Relaxed crystal structures

PbCO3 (R-3c), relaxed in r2SCAN:
{"group": "R-3c", "cell": {"a": 5.263, "c": 18.581}, "sites": [["Pb", "6b", 0, 0, 0], ["C", "6a", 0, 0, 0.25], ["O", "18e", 0.2448, 0, 0.25]]}

PbCO3 (R3m), relaxed in r2SCAN:
{"group": "R3m", "cell": {"a": 5.206, "c": 8.412}, "sites": [["Pb", "3a", 0, 0, 0], ["C", "3a", 0, 0, 0.4499], ["O", "9b", 0.1428, -0.1428, 0.445]]}

PbCO3 (P213), relaxed in r2SCAN:
{"group": "P2_13", "cell": {"a": 6.574}, "sites": [["Pb", "4a", -0.0058, -0.0058, -0.0058], ["C", "4a", 0.5073, 0.5073, 0.5073], ["O", "12b", 0.3836, 0.6561, 0.476]]}

PbCO3 (P213), relaxed in r2SCAN:
{"group": "P2_13", "cell": {"a": 7.093}, "sites": [["Pb", "4a", -0.0007, -0.0007, -0.0007], ["C", "4a", 0.2891, 0.2891, 0.2891], ["O", "12b", 0.1943, 0.2385, 0.4352]]}

PbCO3 (P212121), relaxed in r2SCAN:
{"group": "P2_12_12_1", "cell": {"a": 5.883, "b": 7.108, "c": 7.879}, "sites": [["Pb", "4a", 0.0007, 0.0243, 0.0172], ["C", "4a", 0.2344, 0.2291, 0.3039], ["O", "4a", 0.1033, 0.3523, 0.2352], ["O", "4a", 0.1862, 0.909, 0.7174], ["O", "4a", 0.2161, 0.7549, 0.9632]]}

PbCO3 (Cc), relaxed in r2SCAN:
{"group": "Cc", "cell": {"a": 8.904, "b": 5.394, "c": 6.71, "beta": 118.03}, "sites": [["Pb", "4a", 0, 0.8292, 0], ["C", "4a", 0.1897, 0.2973, 0.0713], ["O", "4a", 0.2062, 0.1274, 0.9459], ["O", "4a", 0.067, 0.2867, 0.1177], ["O", "4a", 0.2988, 0.4776, 0.1394]]}
